Relaxed structures: amorphous Si56La30Ti14 oxide

A learned potential made each cell by melting and quenching, and DFT then relaxed it at 0 K.

A cell of the glass, with its volume free (La10O63Si19Ti5), relaxed in r2SCAN+rVV10:
97
Lattice="10.9855 0 0 0 10.9855 0 0 0 10.9855" pbc="T T T"
La 1.539 5.725 0.079
O 7.664 9.914 0.294
O 9.14 4.889 0.379
O 0.311 1.229 0.711
O 7.079 1.553 0.74
O 2.4 10.931 0.706
O 5.81 8.046 1.003
La 4.588 1.625 1.161
O 4.833 4.121 1.25
La 3.47 8.706 1.27
Ti 10.514 7.78 1.664
O 3.435 6.288 1.803
Ti 6.727 9.34 1.757
Si 9.644 4.749 1.892
O 8.247 7.469 1.891
O 1.299 7.782 2.014
O 10.065 9.547 2.091
Ti 1.222 0.637 2.229
O 10.882 5.771 2.188
O 5.242 10.321 2.219
O 10.088 3.214 2.259
Si 4.572 5.277 2.389
O 6.021 5.93 2.641
O 2.393 1.821 2.726
Si 7.53 6.403 2.909
O 8.477 5.103 2.983
O 7.776 2.45 3.223
O 9.939 0.785 3.332
O 7.719 10.06 3.321
O 1.625 10.239 3.346
Si 9.362 2.324 3.391
Si 9.336 10.187 3.372
O 3.833 4.67 3.667
O 5.265 1.827 3.754
La 2.017 6.299 3.915
O 3.467 8.422 3.88
O 7.502 7.234 4.282
Si 6.687 2.313 4.415
O 1.118 4.121 4.472
Si 2.439 9.491 4.54
O 9.846 9.455 4.714
La 5.564 10.524 4.837
La 3.162 2.721 4.917
O 9.754 2.908 4.874
O 6.552 3.681 5.301
O 1.265 8.548 5.272
O 7.197 1.117 5.395
Si 10.803 4.07 5.38
O 10.208 5.606 5.5
O 3.214 10.587 5.451
O 5.418 6.352 5.631
Si 6.836 7.094 5.728
Si 10.842 9.158 5.954
O 6.561 8.632 6.181
O 3.166 4.884 6.274
O 4.82 2.371 6.725
O 7.957 6.439 6.696
O 0.209 10.561 6.677
O 2.01 1.773 6.809
Si 4.435 5.721 6.783
Si 9.579 6.421 6.783
O 10.246 7.892 6.801
Si 6.103 3.353 6.875
O 0.033 3.593 6.902
O 8.465 10.155 7.132
La 9.111 1.287 7.301
Ti 1.877 0.152 7.572
O 5.433 4.694 7.595
Si 7.15 9.396 7.559
O 7.394 2.952 7.73
O 3.984 6.941 7.715
O 5.854 10.434 7.691
O 2.226 9.252 7.786
O 9.887 5.611 8.169
Si 10.729 4.185 8.4
O 3.594 0.544 8.517
La 3.219 3.118 8.516
Ti 3.106 8.12 8.776
O 7.23 8.377 8.759
Si 4.827 10.614 8.945
O 9.858 3.028 9.057
O 1.128 4.502 9.127
O 1.056 0.583 9.195
O 8.151 0.85 9.433
O 4.347 9.196 9.586
O 5.251 3.022 10.023
La 7.83 3.249 10.144
O 3.647 5.106 10.059
O 5.63 0.25 10.216
O 2.281 7.68 10.315
O 6.421 5.334 10.446
La 7.907 7.148 10.459
Si 7.246 0.366 10.64
Si 5.034 4.531 10.601
Si 1.556 1.027 10.668
O 2.603 2.264 10.651
O 10.365 7.46 10.964

A cell of the glass, with its volume free (La10O63Si19Ti5), relaxed in r2SCAN+rVV10:
97
Lattice="10.9791 0 0 0 10.9791 0 0 0 10.9791" pbc="T T T"
O 1.199 10.103 0.001
O 3.628 0.452 0.127
O 8.11 5.068 0.148
O 5.419 4.425 0.17
La 0.403 1.422 0.323
O 2.758 5.143 0.28
O 6.974 0.519 0.666
Ti 10.802 9.173 0.663
O 9.553 2.947 0.756
O 6.046 9.023 0.793
La 7.237 2.674 1.097
O 0.104 5.413 1.074
Si 1.599 4.839 1.334
O 10.126 10.646 1.457
La 6.637 6.37 1.58
La 3.113 9.651 1.573
Si 6.448 10.386 1.648
O 1.533 3.27 1.791
O 8.88 7.715 1.836
O 0.775 8.423 2.033
O 4.027 7.343 2.138
O 1.95 0.869 2.236
O 5.146 10.715 2.554
O 3.964 2.922 2.653
O 6.325 4.236 2.727
O 1.993 5.605 2.724
Si 2.445 2.292 2.782
O 7.578 9.928 2.79
Si 8.288 8.495 3.137
Si 3.289 6.479 3.246
La 10.768 6.721 3.324
O 7.424 1.657 3.526
O 10.176 1.743 3.48
Si 4.986 3.896 3.497
O 9.006 5.27 3.631
O 7.065 7.572 3.711
La 0.023 10.613 3.737
O 4.33 5.367 3.856
O 2.218 9.791 3.963
O 9.546 8.677 4.155
Si 8.812 1.84 4.308
O 2.11 2.374 4.383
O 2.56 7.258 4.485
O 4.593 8.823 4.821
La 6.026 10.929 4.771
O 5.245 3.181 4.948
Si 2.986 8.818 4.987
Si 8.897 4.74 5.131
O 8.767 3.144 5.302
O 8.936 0.535 5.403
O 3.977 0.633 5.361
Si 2.761 1.573 5.656
La 5.967 7.153 5.702
O 10.274 5.247 5.952
O 7.83 5.503 6.134
O 1.458 0.908 6.409
Si 4.708 3.505 6.433
O 4.486 5.104 6.548
O 2.478 8.994 6.504
O 6.597 9.287 6.505
O 3.282 2.75 6.715
Si 8.894 0.635 7.07
O 7.346 1.156 7.296
Ti 9.381 6.326 7.311
O 10.599 7.643 7.443
O 5.826 3.209 7.548
O 4.113 7.277 7.538
O 2.005 5.306 7.608
O 8.84 10.069 7.627
O 10.001 1.591 7.679
Si 3.5 5.771 7.725
La 0.467 3.528 7.761
O 7.855 7.453 7.75
Si 7.561 9.086 7.789
Si 1.468 0.251 7.929
O 0.388 10.078 8.104
Ti 3.161 8.754 8.259
O 2.988 10.692 8.294
Si 6.511 1.963 8.43
O 9.447 5.196 8.688
Si 0.192 8.552 8.666
O 5.309 1.056 8.942
O 1.498 1.462 9.011
O 1.721 8.027 9.007
La 6.894 5.137 9.125
O 4.247 5.262 9.089
O 6.837 9.394 9.202
O 7.34 2.779 9.53
Ti 3.59 1.161 9.582
O 4.296 8.848 9.79
O 3.438 2.956 10.022
O 0.279 3.658 9.986
O 10.235 8.433 9.966
Si 5.84 8.593 10.193
O 6.227 7.031 10.273
Si 3.971 4.395 10.455
Ti 9.885 4.469 10.881

A cell of the glass, with its volume free (La10O63Si19Ti5), relaxed in r2SCAN+rVV10:
97
Lattice="10.9189 0 0 0 10.9189 0 0 0 10.9189" pbc="T T T"
O 7.878 9.139 0.059
O 9.654 2.077 0.313
Si 0.876 5.632 0.315
La 2.761 8.626 0.3
O 3.579 3.068 0.353
O 4.817 7.848 0.708
O 1.164 1.23 1.04
O 6.633 0.52 1.084
O 2.27 5.583 1.145
O 7.359 6.027 1.135
O 10.578 6.236 1.099
Ti 3.889 4.763 1.35
Si 10.599 1.775 1.53
O 5.826 3.96 1.488
La 3.623 1.303 2.164
Si 6.338 5.327 2.191
O 4.228 9.902 2.163
O 0.164 3.093 2.348
O 4.89 6.057 2.427
O 7.952 2.398 2.455
O 10.131 0.614 2.566
Si 6.894 1.174 2.566
Ti 4.801 8.303 2.585
La 9.095 6.816 2.708
O 2.789 7.808 2.653
O 3.367 3.827 3.018
O 6.824 8.412 3.031
O 0.926 9.537 3.006
O 5.563 1.723 3.249
O 9.243 9.238 3.498
Si 10.5 10.286 3.492
O 7.108 5.31 3.603
O 7.474 0.114 3.661
Si 1.592 8.154 3.681
Si 10.858 3.748 3.769
O 9.585 4.677 3.938
O 0.338 7.187 3.916
Si 7.652 9.463 3.936
O 2.728 0.998 4.245
O 1.172 4.678 4.222
Si 2.766 4.356 4.406
O 4.783 8.329 4.559
La 7.693 3.228 4.7
O 10.59 2.56 4.879
O 10.662 10.794 5.037
O 8.678 7.017 5.105
O 3.375 5.655 5.172
O 2.187 8.436 5.188
O 5.703 4.022 5.496
O 7.39 9.228 5.516
O 2.692 3.273 5.595
La 6.564 6.597 5.645
Si 2.816 1.646 5.679
Si 3.72 8.656 5.736
Si 10.841 1.289 5.825
La 10.473 6.135 5.941
O 1.415 1.217 6.519
O 3.734 10.019 6.539
O 4.13 1.676 6.665
O 8.37 4.782 6.699
Si 3.54 5.938 6.786
O 4.175 7.437 6.801
O 6.897 2.212 6.863
O 9.77 1.279 7.011
Ti 5.279 3.157 6.976
Si 7.419 9.393 7.147
O 4.568 4.954 7.522
O 2.062 6.088 7.474
O 6.538 10.731 7.45
O 6.958 7.971 7.735
O 8.819 9.99 7.733
O 0.073 7.683 7.788
Ti 8.016 1.09 7.922
O 10.531 4.325 8.038
La 0.182 10.018 8.057
Si 8.838 4.338 8.193
La 4.374 0.056 8.472
Si 1.475 7.248 8.49
O 8.525 2.796 8.666
O 2.347 8.586 8.736
O 2.604 3.673 8.878
O 5.13 2.812 9.036
Ti 0.853 3.341 9.079
O 0.95 1.468 9.272
O 8.16 5.171 9.402
O 7.591 0.724 9.712
Si 3.994 3.719 9.797
O 1.296 6.632 9.984
O 5.631 9.876 10.006
La 6.652 7.31 10.155
O 0.57 10.06 10.328
O 4.444 5.182 10.371
O 2.973 0.124 10.547
Si 1.397 0.512 10.526
O 0.575 4.14 10.624
Si 6.986 10.441 10.704
La 7.657 3.112 10.907

A cell of the glass, with its volume free (La12O66Si20Ti4), relaxed in r2SCAN+rVV10:
102
Lattice="11.2083 0 0 0 11.2083 0 0 0 11.2083" pbc="T T T"
La 6.938 2.342 0.18
Si 0.444 3.464 0.223
O 5.69 6.485 0.156
O 7.417 8.986 0.219
O 3.038 8.278 0.471
La 8.956 6.942 0.694
O 10.784 8.305 0.689
O 1.545 10.411 0.932
O 1.594 4.17 1.183
La 3.726 0.761 1.28
O 10.712 2.71 1.338
O 4.216 4.766 1.438
O 8.527 1.149 1.507
Si 5.172 6.037 1.606
Si 3.549 8.596 1.988
O 4.611 9.805 2.059
La 7.209 10.289 2.141
Si 2.929 4.085 2.173
O 8.944 5.066 2.22
Si 9.904 1.563 2.254
O 10.714 0.158 2.423
O 5.728 1.301 2.384
O 4.406 7.237 2.421
O 3.244 2.569 2.532
O 6.403 5.764 2.653
Ti 0.849 10.13 2.671
O 8.727 8.298 2.766
O 7.213 3.255 2.86
O 2.268 8.792 2.949
Si 7.658 4.794 3.097
O 10.82 6.643 3.188
La 0.053 4.45 3.34
O 2.004 0.221 3.389
O 2.512 4.871 3.521
Si 6.395 2.061 3.657
O 9.851 2.334 3.684
Si 9.971 7.889 3.717
O 11.003 9.144 4.007
O 7.374 0.81 4.211
O 6.63 9.521 4.447
O 1.242 2.598 4.74
O 7.897 5.133 4.71
Si 1.786 1.071 4.762
O 5.638 2.837 4.842
La 4.948 7.822 4.852
O 9.406 7.345 5.248
O 3.846 9.828 5.251
Si 7.075 10.806 5.303
La 3.389 3.707 5.521
O 3.205 1.203 5.598
O 10.365 4.707 5.606
Si 9.136 5.758 5.637
O 0.737 0.234 5.672
O 2.789 7.274 5.691
La 10.288 1.944 6.009
La 1.184 9.118 6.131
O 5.056 5.633 6.209
O 5.927 0.199 6.303
O 8.247 10.545 6.37
Ti 4.118 11.031 6.451
O 8.066 2.054 6.603
La 6.758 3.856 6.923
O 2.056 4.933 7.024
Si 2.388 6.509 7.072
O 6.008 7.795 7.138
O 8.641 5.781 7.186
O 0.978 7.183 7.526
O 10.536 9.643 7.522
O 4.719 3.225 7.554
Si 5.117 6.517 7.606
O 3.244 9.738 7.712
La 8.388 8.274 7.838
Ti 7.644 0.718 7.869
O 0.207 2.883 8.029
O 3.612 6.822 8.132
La 11.006 5.279 8.341
O 9.435 0.784 8.358
O 4.759 0.27 8.455
O 2.709 1.981 8.532
Si 10.506 10.796 8.649
O 5.783 5.543 8.748
O 0.718 0.36 8.752
Si 1.16 1.922 8.926
O 6.726 1.964 8.877
Ti 4.509 2.089 8.936
Si 4.1 10.112 9.038
O 7.442 10.262 8.975
O 10.173 7.4 9.496
O 7.657 7.001 9.73
O 5.246 9.167 9.682
O 1.217 8.825 9.872
O 10.119 10.036 10.031
Si 6.607 5.87 10.128
Si 10.87 8.599 10.323
Si 6.605 9.88 10.341
O 3.154 10.539 10.29
O 1.106 2.3 10.523
O 10.913 4.603 10.589
O 4.618 2.344 10.717
O 7.302 4.547 10.709
Si 2.161 9.449 10.996
O 6.191 11.203 11.202

A cell of the glass, with its volume free (La10O65Si20Ti5), relaxed in r2SCAN+rVV10:
100
Lattice="11.1967 0 0 0 11.1967 0 0 0 11.1967" pbc="T T T"
La 6.344 2.428 0.138
La 8.789 10.58 0.096
O 3.491 7.093 0.409
O 1.226 9.625 0.545
O 8.582 1.627 0.699
Ti 0.218 2.538 0.71
La 0.549 5.968 0.68
O 4.927 9.22 0.839
O 8.012 8.484 0.892
O 1.663 3.568 0.962
Si 5.441 10.741 1.107
O 4.363 0.717 1.191
O 1.384 1.038 1.155
O 4.601 3.669 1.184
Si 0.793 10.808 1.587
O 9.895 6.025 1.789
O 10.405 10.806 1.841
O 8.107 3.741 2.092
Si 3.357 7.047 2.084
Si 8.828 2.264 2.159
O 2.209 5.98 2.25
O 7.301 6.049 2.292
O 10.433 2.425 2.378
Si 8.686 5.265 2.456
La 3.201 2.14 2.558
O 2.863 8.512 2.601
O 6.214 10.62 2.586
O 4.798 6.774 2.717
La 6.9 8.203 3.062
O 1.499 10.659 3.088
O 8.217 1.347 3.349
O 5.687 2.335 3.376
La 5.64 4.738 3.423
Si 1.829 9.149 3.637
O 0.412 8.372 3.656
Ti 6.097 0.733 3.981
O 3.305 4.123 3.955
O 9.15 5.052 4.026
O 8.945 8.814 4.013
O 0.664 5.2 4.075
La 10.254 0.582 4.305
O 4.276 0.41 4.44
Si 2.194 5.026 4.684
Si 10.348 8.554 4.734
Si 10.455 5.489 4.837
O 6.86 6.485 4.901
O 0.363 2.288 5.088
O 2.8 6.509 5.083
O 2.546 9.278 5.089
O 5.167 8.393 5.256
O 10.422 7.027 5.443
O 6.931 0.272 5.59
O 10.749 9.814 5.681
Ti 3.477 7.941 5.936
Si 6.229 7.391 6.037
O 1.871 4.284 6.144
Ti 3.57 0.09 6.163
Si 0.495 3.375 6.243
O 10.549 4.602 6.203
O 1.912 0.412 6.515
O 9.282 1.157 6.514
Si 7.804 0.638 6.919
O 5.107 6.542 6.906
O 4.441 1.424 7.04
O 7.176 8.281 6.972
O 5.494 3.875 7.245
O 3.904 9.723 7.26
O 2.457 7.72 7.605
O 0.307 2.742 7.722
La 11.186 0.314 7.792
O 6.926 1.666 7.849
Si 5.429 2.361 7.908
La 0.07 6.675 7.919
O 9.68 8.237 7.891
O 8.194 10.529 7.862
Si 5.542 5.346 7.98
Si 8.236 8.897 8.022
O 7.111 5.701 8.274
Si 3.083 8.988 8.446
O 9.635 4.865 8.705
O 1.845 9.835 9.097
O 4.539 5.478 9.195
O 4.875 2.514 9.428
Ti 10.954 3.668 9.401
Si 8.161 5.111 9.392
O 1.104 4.869 9.466
O 4.149 8.609 9.57
O 7.736 8.742 9.579
O 10.656 10.243 9.838
O 0.098 1.932 10.105
O 7.547 3.823 10.062
O 0.527 7.721 10.063
Si 0.72 9.311 10.22
O 8.474 6.345 10.437
La 3.365 4.124 10.463
O 6.025 7.196 10.842
Si 7.582 7.638 10.788
Si 4.656 8.025 10.967
O 10.464 4.006 11.185
O 6.518 11.167 11.179

A cell of the glass, with its volume free (La10O63Si19Ti5), relaxed in r2SCAN+rVV10:
97
Lattice="11.0651 0 0 0 11.0651 0 0 0 11.0651" pbc="T T T"
Si 3.302 5.248 0.036
O 1.748 0.333 0.221
Si 2.62 10.081 0.427
O 4.211 10.223 0.475
O 6.943 7.24 0.584
O 4.591 5.925 0.662
La 6.885 4.95 0.798
Si 8.517 1.835 0.933
La 0.555 2.409 0.902
O 8.64 3.451 0.927
Si 7.794 8.575 0.916
O 11.022 9.403 1.018
O 6.724 9.768 0.982
O 2.787 4.074 1.125
La 4.869 8.218 1.622
O 7.102 1.372 1.676
O 2.375 9.078 1.707
O 9.788 1.392 1.823
O 4.686 2.248 1.914
Si 0.825 8.996 2.323
Si 3.534 3.272 2.396
O 0.217 4.089 2.404
O 8.205 8.396 2.539
O 8.562 5.77 2.601
Si 6.079 2.032 2.758
O 2.325 2.291 2.948
O 6.654 3.544 3.035
O 0.55 7.573 2.952
O 4.108 4.374 3.413
O 6.243 6.533 3.37
Si 7.863 6.992 3.353
O 0.819 10.236 3.373
La 9.314 3.752 3.507
La 1.485 5.648 3.617
O 3.619 7.245 3.553
O 5.621 9.012 3.865
O 5.955 1.069 4
Si 1.803 2.122 4.526
O 0.141 2.156 4.526
Ti 5.827 4.666 4.481
La 7.391 10.552 4.571
Ti 4.881 7.602 4.669
O 8.211 7.373 4.924
O 10.082 9.425 5.012
O 8.812 1.454 5.063
O 7.542 4.775 5.128
O 10.701 5.102 5.124
O 2.11 0.676 5.165
O 2.265 3.508 5.182
Ti 0.768 10.332 5.18
Si 10.232 1.655 5.744
O 5.379 3.377 5.769
O 5.392 6.053 5.759
O 2.178 6.375 5.871
Ti 9.324 8.3 6.128
O 1.466 9.08 6.28
O 3.845 8.286 6.363
O 10.89 0.358 6.491
O 5.994 9.766 6.531
Si 10.522 5.593 6.648
Ti 7.368 5.813 6.724
Si 2.273 7.745 6.678
O 10.676 7.221 6.794
O 8.411 9.781 6.9
O 10.207 2.699 7.016
La 3.167 4.455 6.963
Si 6.114 3.072 7.235
O 9.029 5.31 7.207
Si 4.627 9.36 7.385
O 7.121 1.896 7.517
O 7.623 7.593 7.457
O 1.792 2.616 7.745
O 0.472 4.814 7.731
O 6.547 4.585 7.763
Si 7.017 9.12 7.816
O 3.67 10.502 7.884
O 4.701 2.87 8.075
Si 0.319 3.203 8.084
O 2.23 7.35 8.265
La 8.973 0.67 8.432
O 5.479 8.545 8.496
La 1.898 0.474 8.787
O 7.257 10.216 9.013
O 11.011 2.584 9.525
O 10.692 10.362 9.53
Si 4.446 2.982 9.697
O 3.509 4.376 9.72
Si 1.709 7.629 9.784
O 3.68 1.629 10.039
O 0.119 7.792 9.957
O 2.353 9.08 10.175
O 5.796 3.176 10.529
La 5.944 0.363 10.577
O 8.308 1.168 10.558
Si 10.468 9.153 10.576
O 2.191 6.386 10.74
O 8.929 8.764 10.865
